Relaxed crystal structures

CPNBr2 (Pnma), relaxed in r2SCAN+D4:
{"group": "Pnma", "cell": {"a": 6.732, "b": 9.395, "c": 7.91}, "sites": [["P", "4c", 0.0508, 0.25, 0.0463], ["C", "4c", 0.09, 0.25, 0.8224], ["N", "4c", 1.0948, 0.25, 0.676], ["Br", "8d", 0.2468, 0.0642, 0.1025]]}

CPNBr2 (P21), relaxed in r2SCAN+D4:
{"group": "P2_1", "cell": {"a": 8.075, "b": 6.08, "c": 5.449, "beta": 75.69}, "sites": [["P", "2a", 0.7707, 0, 0.1473], ["C", "2a", 0.8032, 0.2922, 0.132], ["N", "2a", -0.1591, 0.4753, 1.0952], ["Br", "2a", 0.4865, 0.0078, 0.2575], ["Br", "2a", 0.8427, 0.9542, 0.5146]]}

PNH3Br3 (P-1), relaxed in r2SCAN+D4:
{"group": "P-1", "cell": {"a": 5.987, "b": 7.276, "c": 8.115, "alpha": 99.53, "beta": 108.75, "gamma": 103.85}, "sites": [["P", "2i", 0.8583, 0.1111, 0.1787], ["Br", "2i", 0.5802, 0.2883, 0.1182], ["Br", "2i", 0.1762, 0.3434, 0.4057], ["Br", "2i", 0.8828, 0.1827, 0.7588], ["N", "2i", 0.7122, -0.0052, 0.3206], ["H", "2i", 0.7676, 0.0815, 0.4516], ["H", "2i", 0.7639, 0.8711, 0.3304], ["H", "2i", 0.5191, 0.9521, 0.2651]]}

PNH3Br3 (C2/m), relaxed in r2SCAN+D4:
{"group": "C2/m", "cell": {"a": 8.119, "b": 7.795, "c": 10.31, "beta": 93.79}, "sites": [["P", "4i", 0.2223, 0, 0.2723], ["N", "4i", 0.246, 0, 0.0067], ["H", "4i", 0.1429, 0, 0.9453], ["H", "8j", 0.1876, 0.3962, 0.0184], ["Br", "4i", 0.2394, 0, 0.4898], ["Br", "8j", 0.0469, 0.2245, 0.2344]]}

PNH3Br3 (Cm), relaxed in r2SCAN+D3:
{"group": "Cm", "cell": {"a": 8.562, "b": 6.866, "c": 6.56, "beta": 125.09}, "sites": [["P", "2a", 0, 0, 0], ["N", "2a", 0.7935, 0, 0.6654], ["Br", "2a", 0.3725, 0, 0.565], ["Br", "4b", 0.8987, 0.2465, 1.1123], ["H", "2a", 0.6593, 0, 0.637], ["H", "4b", 0.8028, 0.1235, 0.5833]]}

P2H3Br3 (P-1), relaxed in r2SCAN+D4:
{"group": "P-1", "cell": {"a": 6.069, "b": 6.981, "c": 10.408, "alpha": 114.8, "beta": 119.98, "gamma": 85.35}, "sites": [["P", "2i", 0.8948, 0.0055, 0.1815], ["Br", "2i", 0.5388, 0.3192, 0.1335], ["Br", "2i", 0.1674, 0.2711, 0.4382], ["Br", "2i", 0.8974, 0.2738, 0.7711], ["P", "2i", 0.6006, 0.9314, 0.2287], ["H", "2i", 0.6655, 0.071, 0.3913], ["H", "2i", 0.5974, 0.7228, 0.2156], ["H", "2i", 0.3512, 0.9533, 0.1264]]}

H3P2OBr3 (Cm), relaxed in r2SCAN+D3:
{"group": "Cm", "cell": {"a": 8.26, "b": 7.383, "c": 7.759, "beta": 127.92}, "sites": [["P", "2a", 0, 0, 0], ["Br", "2a", 0.2341, 0, 0.3722], ["Br", "4b", 0.8083, 0.2367, 0.9605], ["O", "2a", 0.7583, 0, 0.5804], ["P", "2a", 0.845, 0, 0.4585], ["H", "2a", 0.6968, 0, 0.2295], ["H", "4b", 0.9696, 0.1491, 0.4976]]}

P2NHBr6 (P1), relaxed in r2SCAN+D3:
{"group": "P1", "cell": {"a": 8.584, "b": 5.701, "c": 6.481, "alpha": 64.79, "beta": 81.8, "gamma": 93.54}, "sites": [["P", "1a", 0, 0, 0], ["Br", "1a", 0.8878, 0.8565, 0.3761], ["Br", "1a", 0.7929, 0.1269, 0.8256], ["Br", "1a", 0.015, 0.6205, 0.9752], ["N", "1a", 0.2126, 0.2562, 0.5381], ["H", "1a", 0.163, 0.2048, 0.4276], ["P", "1a", 0.3647, 0.4526, 0.4458], ["Br", "1a", 0.4276, 0.5248, 0.729], ["Br", "1a", 0.5851, 0.3478, 0.3038], ["Br", "1a", 0.3633, 0.8508, 0.1677]]}

PNH3Br3 (P-1), relaxed in r2SCAN+D4:
{"group": "P-1", "cell": {"a": 7.12, "b": 5.612, "c": 10.185, "alpha": 91.88, "beta": 114.55, "gamma": 62.05}, "sites": [["P", "2i", 0.2983, 0.8764, 0.1897], ["Br", "2i", 0.7065, 0.6368, 0.3265], ["Br", "2i", 0.2292, 0.3092, 0.2085], ["Br", "2i", 0.279, 0.887, 0.9568], ["N", "2i", 0.2458, 0.8759, 0.4223], ["H", "2i", 0.3382, 0.9312, 0.5113], ["H", "2i", 0.0707, 0.0206, 0.3819], ["H", "2i", 0.265, 0.6954, 0.4579]]}

PNH3Br3 (P-1), relaxed in r2SCAN+D4:
{"group": "P-1", "cell": {"a": 8.373, "b": 6.118, "c": 6.539, "alpha": 95.57, "beta": 83.23, "gamma": 101.15}, "sites": [["P", "2i", 0.7446, -0.0182, 0.1493], ["Br", "2i", 0.4481, 0.2614, 0.2075], ["Br", "2i", 0.836, 0.1814, 0.4376], ["Br", "2i", 1.0979, 0.2834, 0.8829], ["N", "2i", 0.5711, 0.8035, 0.2881], ["H", "2i", 0.4708, 0.8771, 0.2869], ["H", "2i", 0.5877, 0.787, 0.4405], ["H", "2i", 0.5462, 0.6435, 0.2165]]}

PNH2Br3 (P-1), relaxed in r2SCAN+D4:
{"group": "P-1", "cell": {"a": 5.475, "b": 8.946, "c": 6.609, "alpha": 82.8, "beta": 65.26, "gamma": 91.06}, "sites": [["P", "2i", 0.2097, 0.1928, 0.5997], ["Br", "2i", 0.3982, 0.2895, 0.2068], ["Br", "2i", 0.6107, 0.1532, 0.6184], ["Br", "2i", 0.1218, 0.4127, 0.7263], ["N", "2i", 0.0053, 0.0807, 0.9871], ["H", "2i", 0.1017, 0.1174, 0.077], ["H", "2i", 0.8123, 0.1122, 0.0575]]}

PNH2Br3 (P1), relaxed in r2SCAN+D4:
{"group": "P1", "cell": {"a": 5.441, "b": 8.992, "c": 6.738, "alpha": 85.09, "beta": 64.38, "gamma": 89.74}, "sites": [["P", "1a", 0.2097, 0.1928, 0.5997], ["P", "1a", 0.7733, 0.7964, 0.4008], ["Br", "1a", 0.4239, 0.2703, 0.1423], ["Br", "1a", 0.6048, 0.7091, 0.7644], ["Br", "1a", 0.6383, 0.1539, 0.5626], ["Br", "1a", 0.3796, 0.8373, 0.3698], ["Br", "1a", 0.1518, 0.4289, 0.6681], ["Br", "1a", 0.8958, 0.5881, 0.2342], ["N", "1a", 0.0515, 0.1275, 0.9176], ["N", "1a", 0.0335, 0.9679, 0.9591], ["H", "1a", 0.1591, 0.1703, -0.0028], ["H", "1a", 0.9383, 0.927, 0.873], ["H", "1a", 0.855, 0.1673, -0.0096], ["H", "1a", 0.2275, 0.9309, 0.8937]]}

PNH2Br3 (P1), relaxed in r2SCAN:
{"group": "P1", "cell": {"a": 5.617, "b": 9.38, "c": 7.248, "alpha": 88.14, "beta": 59.44, "gamma": 88.26}, "sites": [["P", "1a", 0.2097, 0.1928, 0.5997], ["P", "1a", 0.81, 0.7809, 0.3725], ["Br", "1a", 0.4161, 0.2385, 0.1104], ["Br", "1a", 0.6165, 0.7266, 0.727], ["Br", "1a", 0.652, 0.1543, 0.5051], ["Br", "1a", 0.4286, 0.8151, 0.3474], ["Br", "1a", 0.1558, 0.4243, 0.6545], ["Br", "1a", 0.9567, 0.5682, 0.229], ["N", "1a", 0.0658, 0.143, 0.8918], ["N", "1a", 0.0559, 0.9916, 0.9281], ["H", "1a", 0.1746, 0.1853, 0.9597], ["H", "1a", 0.9496, 0.9502, 0.8635], ["H", "1a", 0.861, 0.1821, 0.9752], ["H", "1a", 0.2537, 0.953, 0.846]]}
